Relaxed point defects in TaC (P63/mmc)

Each is one defect in a periodic cell, named by the atoms that it adds and removes. Nearby atoms may have rearranged, and its site needn't be the most stable one. Unless it was free, the lattice is the bulk crystal's, which may come from another functional.

Cu in place of one Ta atom (C54CuTa53), relaxed in r2SCAN:
108
Lattice="-9.4008 0 0 4.7004 -8.1414 0 0 0 15.6546" pbc="T T T"
C -1.565 -8.14 0.019
C 1.57 -8.14 0.019
C -4.698 -2.713 0.019
Cu -4.698 -6.331 0.935
Ta -1.62 -6.345 1.346
Ta 1.625 -6.344 1.346
Ta -6.225 -3.659 1.346
Ta -3.171 -3.658 1.346
Ta 0.002 -3.617 1.281
Ta -4.698 -0.903 1.334
Ta -7.848 -0.848 1.346
Ta -1.549 -0.848 1.346
C -3.129 -7.237 2.586
C 0.002 -7.222 2.572
C 3.134 -7.237 2.586
C -4.698 -4.519 2.586
C -1.564 -4.521 2.575
C 1.568 -4.521 2.576
C -6.277 -1.815 2.572
C -3.119 -1.815 2.572
C 0.002 -1.809 2.576
Ta -4.698 -8.128 3.887
Ta -6.254 -5.433 3.887
Ta -3.142 -5.433 3.886
Ta 0.002 -5.418 3.909
Ta -4.698 -2.684 3.946
Ta -1.558 -2.717 3.909
Ta 1.562 -2.717 3.908
Ta -6.241 -0.013 3.946
Ta -3.156 -0.013 3.946
C -3.125 -7.24 5.254
C 0.002 -7.229 5.264
C 3.129 -7.239 5.254
C -4.698 -4.514 5.254
C -1.57 -4.525 5.262
C 1.574 -4.525 5.262
C -6.27 -1.811 5.264
C -3.126 -1.811 5.264
C 0.002 -1.802 5.262
Ta -4.698 -6.331 6.502
Ta -1.562 -6.332 6.513
Ta 1.566 -6.332 6.513
Ta -6.266 -3.613 6.513
Ta -3.131 -3.614 6.513
Ta 0.003 -3.617 6.531
Ta -7.829 -0.906 6.513
Ta -1.567 -0.905 6.513
Ta -4.698 -0.903 6.55
C -4.698 -8.139 7.826
C -1.564 -8.14 7.833
C 1.569 -8.14 7.833
C -6.264 -5.427 7.826
C -3.132 -5.427 7.825
C 0.002 -5.426 7.832
C -7.832 -2.713 7.832
C -4.698 -2.712 7.833
C -1.565 -2.713 7.832
Ta -3.13 -7.237 9.131
Ta 0.002 -7.234 9.14
Ta 3.133 -7.237 9.131
Ta -4.698 -4.52 9.131
Ta -1.567 -4.523 9.139
Ta 1.571 -4.522 9.139
Ta -6.267 -1.809 9.14
Ta -3.13 -1.809 9.14
Ta 0.003 -1.806 9.139
C -4.698 -6.331 10.397
C -1.571 -6.33 10.401
C 1.575 -6.329 10.401
C -6.263 -3.623 10.402
C -3.133 -3.623 10.401
C 0.002 -3.617 10.394
C -7.836 -0.898 10.402
C -4.698 -0.903 10.406
C -1.56 -0.899 10.401
Ta -4.698 -8.136 11.746
Ta -6.262 -5.428 11.746
Ta -3.134 -5.428 11.745
Ta 0.003 -5.434 11.747
Ta -7.825 -2.709 11.747
Ta -1.571 -2.709 11.747
Ta -1.565 -8.139 11.758
Ta 1.57 -8.139 11.758
Ta -4.698 -2.713 11.758
C -4.698 -6.331 13.1
C -1.569 -6.338 13.093
C 1.574 -6.338 13.093
C -6.256 -3.618 13.093
C -3.14 -3.618 13.093
C 0.002 -3.617 13.059
C -7.828 -0.895 13.093
C -4.698 -0.903 13.105
C -1.568 -0.895 13.093
Ta -1.553 -4.515 14.283
Ta 1.558 -4.515 14.283
Ta 0.002 -1.821 14.283
Ta -3.139 -7.231 14.384
Ta 0.002 -7.233 14.369
Ta 3.144 -7.231 14.384
Ta -4.698 -4.53 14.384
Ta -6.267 -1.809 14.369
Ta -3.129 -1.809 14.369
C -3.071 -5.392 15.622
C 3.076 -5.391 15.622
C 0.003 -0.068 15.622
C 0.003 -5.419 15.652
C -1.558 -2.716 15.652
C 1.563 -2.716 15.652

Cu in place of one C atom (C53CuTa54), relaxed in r2SCAN:
108
Lattice="-9.4008 0 0 4.7004 -8.1414 0 0 0 15.6546" pbc="T T T"
C -1.574 -8.137 0.006
C 1.574 -8.137 0.006
C -3.133 -5.427 0
C 0 -5.43 0.017
C 3.133 -5.427 0
C -7.832 -2.713 0.017
C -4.7 -2.722 0.006
C -1.568 -2.713 0.017
C 0 -0.001 0
Ta -4.7 -6.332 1.293
Ta -1.577 -6.326 1.314
Ta 1.577 -6.326 1.314
Ta -6.268 -3.63 1.314
Ta -3.133 -3.63 1.314
Ta 0 -3.618 1.317
Ta -7.844 -0.899 1.314
Ta -4.7 -0.905 1.338
Ta -1.556 -0.899 1.314
C -3.136 -7.235 2.563
C 0 -7.235 2.561
C 3.136 -7.235 2.563
C -4.7 -4.526 2.563
C -1.565 -4.522 2.566
C 1.565 -4.522 2.566
C -6.269 -1.81 2.561
C -3.132 -1.81 2.561
C 0 -1.811 2.566
Ta 4.7 -8.14 3.904
Ta -3.135 -5.428 3.904
Ta 0 -5.431 3.897
Ta 3.135 -5.428 3.904
Ta -7.831 -2.712 3.897
Ta -4.7 -2.714 3.9
Ta -1.569 -2.712 3.897
Ta -6.268 0 3.9
Ta -3.133 0 3.9
C -1.566 -4.522 5.244
C 1.566 -4.522 5.244
C 0 -1.81 5.244
C -3.135 -7.236 5.251
C 0 -7.237 5.252
C 3.135 -7.236 5.251
C -4.7 -4.525 5.251
C -6.267 -1.809 5.252
C -3.134 -1.809 5.252
Ta -4.7 -6.332 6.549
Ta -1.578 -6.324 6.512
Ta 1.578 -6.324 6.512
Ta -6.269 -3.633 6.512
Ta -3.132 -3.633 6.512
Ta 0 -3.618 6.517
Ta -7.847 -0.899 6.512
Ta -4.7 -0.905 6.524
Ta -1.554 -0.899 6.512
C -3.124 -5.422 7.82
C 0 -5.424 7.821
C 3.124 -5.422 7.82
C -4.7 -2.697 7.799
C -1.564 -2.716 7.821
C 1.564 -2.716 7.821
C -6.253 -0.008 7.799
C -3.148 -0.008 7.799
C 0 -0.011 7.82
Ta -3.058 -7.28 9.053
Ta 3.058 -7.28 9.053
Ta 0 -7.222 9.133
Ta -1.581 -4.531 9.139
Ta 1.581 -4.531 9.139
Ta -4.7 -4.436 9.053
Ta -6.28 -1.816 9.133
Ta -3.121 -1.816 9.133
Ta 0 -1.793 9.139
C -1.547 -6.334 10.397
C 1.547 -6.334 10.397
C -6.276 -3.6 10.397
C -3.125 -3.6 10.397
C 0 -3.618 10.386
C -7.823 -0.921 10.397
C -4.7 -0.905 10.394
C -1.578 -0.921 10.397
Cu -4.7 -6.332 10.6
Ta -4.7 -2.699 11.738
Ta -6.254 -0.008 11.738
Ta -3.147 -0.008 11.738
Ta 0 -5.424 11.751
Ta -2.946 -5.319 11.839
Ta 2.946 -5.319 11.839
Ta -1.564 -2.716 11.751
Ta 1.564 -2.716 11.751
Ta 0 -0.217 11.839
C -4.7 -6.332 12.895
C -1.533 -6.353 13.115
C 1.533 -6.353 13.115
C -6.266 -3.578 13.115
C -3.135 -3.578 13.115
C 0 -3.618 13.117
C -7.799 -0.923 13.115
C -4.7 -0.905 13.087
C -1.602 -0.923 13.115
Ta -3.153 -7.226 14.323
Ta 0 -7.22 14.345
Ta 3.153 -7.226 14.323
Ta -4.7 -4.545 14.323
Ta -6.281 -1.817 14.345
Ta -3.119 -1.817 14.345
Ta -1.566 -4.523 14.364
Ta 1.566 -4.523 14.364
Ta 0 -1.81 14.364
